Relaxed structures from a DFT study of NH3 adsorbed on Si(100)-(2×1), with one Br on each dimer atom

They can include metastable forms and reference structures, such as a clean host or a free molecule. Learned potentials proposed many of the starting structures, and made any amorphous part.

A slab (Br8H19NSi56), relaxed in r2SCAN+rVV10 with the first 32 atoms held:
84
Lattice="10.8715 0 0 0 10.8715 0 0 0 28" pbc="T T F"
H 0.806 0.806 5.004
H 6.24 0.804 5
H 1.912 1.912 5.004
H 7.349 1.914 5
H 3.524 3.524 5.004
H 8.958 3.522 5
H 4.63 4.63 5.004
H 10.067 4.632 5
H 0.804 6.24 5
H 6.242 6.242 5.004
H 1.914 7.349 5
H 7.348 7.348 5.004
H 3.522 8.958 5
H 8.959 8.959 5.004
H 4.632 10.067 5
H 10.066 10.066 5.004
Si 0 0 5.927
Si 5.436 0 5.927
Si 2.718 2.718 5.927
Si 8.154 2.718 5.927
Si 0 5.436 5.927
Si 5.436 5.436 5.927
Si 2.718 8.154 5.927
Si 8.154 8.154 5.927
Si 4.077 1.359 7.286
Si 9.513 1.359 7.286
Si 1.359 4.077 7.286
Si 6.795 4.077 7.286
Si 4.077 6.795 7.286
Si 9.513 6.795 7.286
Si 1.359 9.513 7.286
Si 6.795 9.513 7.286
Si 8.132 0.022 8.643
Si 5.458 2.696 8.643
Si 10.85 2.74 8.643
Si 8.176 5.414 8.643
Si 2.696 5.458 8.643
Si 0.022 8.132 8.643
Si 5.414 8.176 8.643
Si 2.74 10.85 8.643
Si 1.359 1.359 9.922
Si 4.077 4.077 9.921
Si 6.794 6.794 9.922
Si 9.512 9.512 9.921
Si 6.795 1.36 10.078
Si 9.513 4.077 10.078
Si 1.359 6.795 10.078
Si 4.077 9.513 10.078
Si 0 -0.001 11.243
Si 2.718 2.718 11.242
Si 5.435 5.435 11.243
Si 8.154 8.153 11.242
Si 5.436 0.001 11.475
Si 8.154 2.718 11.475
Si 0 5.436 11.475
Si 2.718 8.154 11.475
Si 9.582 1.296 12.724
Si 4.011 1.425 12.724
Si 1.425 4.011 12.723
Si 6.732 4.146 12.725
Si 4.144 6.731 12.725
Si 9.447 6.861 12.723
Si 6.86 9.447 12.724
Si 1.295 9.58 12.725
Si 2.212 0.508 13.935
Si 0.505 2.217 13.938
Si 4.93 3.226 13.928
Si 3.221 4.933 13.932
Si 7.652 5.941 13.938
Si 5.943 7.648 13.934
Si 10.368 8.658 13.933
Si 8.661 10.367 13.928
Br 8.136 0.001 16.032
Br 5.433 2.702 16.033
Br 10.839 2.744 16.025
Br 2.702 5.443 16.03
Br 8.179 5.404 16.025
Br 0.005 8.139 16.032
Br 5.424 8.16 16.033
Br 2.724 10.859 16.033
H 8.073 2.671 17.477
N 8.407 2.958 18.39
H 8.751 2.122 18.849
H 7.594 3.265 18.913

A slab (Br8H19NSi56), relaxed in r2SCAN+rVV10 with the first 32 atoms held:
84
Lattice="10.8715 0 0 0 10.8715 0 0 0 28" pbc="T T F"
H 0.806 0.806 5.004
H 6.24 0.804 5
H 1.912 1.912 5.004
H 7.349 1.914 5
H 3.524 3.524 5.004
H 8.958 3.522 5
H 4.63 4.63 5.004
H 10.067 4.632 5
H 0.804 6.24 5
H 6.242 6.242 5.004
H 1.914 7.349 5
H 7.348 7.348 5.004
H 3.522 8.958 5
H 8.959 8.959 5.004
H 4.632 10.067 5
H 10.066 10.066 5.004
Si 0 0 5.927
Si 5.436 0 5.927
Si 2.718 2.718 5.927
Si 8.154 2.718 5.927
Si 0 5.436 5.927
Si 5.436 5.436 5.927
Si 2.718 8.154 5.927
Si 8.154 8.154 5.927
Si 4.077 1.359 7.286
Si 9.513 1.359 7.286
Si 1.359 4.077 7.286
Si 6.795 4.077 7.286
Si 4.077 6.795 7.286
Si 9.513 6.795 7.286
Si 1.359 9.513 7.286
Si 6.795 9.513 7.286
Si 8.132 0.022 8.643
Si 5.458 2.696 8.643
Si 10.85 2.74 8.643
Si 8.176 5.414 8.643
Si 2.696 5.458 8.643
Si 0.022 8.132 8.643
Si 5.414 8.176 8.643
Si 2.74 10.85 8.643
Si 1.36 1.359 9.921
Si 4.078 4.078 9.922
Si 6.795 6.795 9.921
Si 9.513 9.513 9.922
Si 6.795 1.359 10.078
Si 9.512 4.077 10.078
Si 1.359 6.795 10.078
Si 4.077 9.512 10.078
Si 0.001 0.001 11.243
Si 2.718 2.718 11.242
Si 5.437 5.436 11.243
Si 8.154 8.154 11.242
Si 5.436 0 11.475
Si 8.153 2.718 11.475
Si 0 5.436 11.475
Si 2.718 8.154 11.475
Si 9.577 1.293 12.725
Si 4.012 1.425 12.724
Si 1.425 4.011 12.723
Si 6.728 4.142 12.725
Si 4.14 6.726 12.725
Si 9.447 6.861 12.723
Si 6.861 9.448 12.724
Si 1.29 9.576 12.724
Si 2.211 0.506 13.928
Si 0.503 2.215 13.933
Si 4.929 3.224 13.934
Si 3.22 4.931 13.938
Si 7.651 5.939 13.933
Si 5.942 7.646 13.928
Si 10.367 8.655 13.938
Si 8.66 10.364 13.934
Br 2.735 0 16.032
Br 8.148 0.012 16.033
Br 5.448 2.711 16.033
Br 10.866 2.733 16.031
Br 8.17 5.43 16.031
Br 2.693 5.468 16.025
Br 0.033 8.128 16.024
Br 5.438 8.171 16.033
H 2.784 8.206 17.48
N 2.457 7.915 18.395
H 3.274 7.607 18.911
H 2.116 8.749 18.859

A slab (Br8H19NSi56), relaxed in r2SCAN+rVV10 with the first 32 atoms held:
84
Lattice="10.8715 0 0 0 10.8715 0 0 0 28" pbc="T T F"
H 0.806 0.806 5.004
H 6.24 0.804 5
H 1.912 1.912 5.004
H 7.349 1.914 5
H 3.524 3.524 5.004
H 8.958 3.522 5
H 4.63 4.63 5.004
H 10.067 4.632 5
H 0.804 6.24 5
H 6.242 6.242 5.004
H 1.914 7.349 5
H 7.348 7.348 5.004
H 3.522 8.958 5
H 8.959 8.959 5.004
H 4.632 10.067 5
H 10.066 10.066 5.004
Si 0 0 5.927
Si 5.436 0 5.927
Si 2.718 2.718 5.927
Si 8.154 2.718 5.927
Si 0 5.436 5.927
Si 5.436 5.436 5.927
Si 2.718 8.154 5.927
Si 8.154 8.154 5.927
Si 4.077 1.359 7.286
Si 9.513 1.359 7.286
Si 1.359 4.077 7.286
Si 6.795 4.077 7.286
Si 4.077 6.795 7.286
Si 9.513 6.795 7.286
Si 1.359 9.513 7.286
Si 6.795 9.513 7.286
Si 8.132 0.022 8.643
Si 5.458 2.696 8.642
Si 10.85 2.74 8.643
Si 8.176 5.414 8.643
Si 2.696 5.458 8.643
Si 0.022 8.132 8.643
Si 5.414 8.176 8.643
Si 2.74 10.85 8.643
Si 1.359 1.359 9.922
Si 4.077 4.077 9.921
Si 6.795 6.795 9.921
Si 9.513 9.513 9.922
Si 6.795 1.36 10.077
Si 9.513 4.077 10.078
Si 1.359 6.795 10.078
Si 4.077 9.513 10.078
Si 0 0 11.244
Si 2.719 2.718 11.243
Si 5.436 5.435 11.242
Si 8.154 8.153 11.243
Si 5.436 0 11.474
Si 8.154 2.718 11.475
Si 0.001 5.436 11.475
Si 2.718 8.154 11.475
Si 9.578 1.294 12.725
Si 4.011 1.424 12.725
Si 1.425 4.011 12.725
Si 6.73 4.144 12.723
Si 4.143 6.729 12.723
Si 9.448 6.861 12.725
Si 6.862 9.449 12.723
Si 1.294 9.579 12.726
Si 2.212 0.506 13.935
Si 0.504 2.215 13.935
Si 4.934 3.22 13.933
Si 3.226 4.928 13.931
Si 7.651 5.94 13.935
Si 5.943 7.648 13.928
Si 10.367 8.658 13.934
Si 8.659 10.367 13.935
Br 8.141 0.014 16.031
Br 5.453 2.716 16.032
Br 10.854 2.737 16.029
Br 2.716 5.445 16.034
Br 8.141 5.419 16.035
Br 0.009 8.135 16.031
Br 5.418 8.167 16.027
Br 2.728 10.866 16.034
H 5.371 5.218 17.791
N 5.816 5.315 18.698
H 6.248 6.232 18.7
H 5.07 5.345 19.383
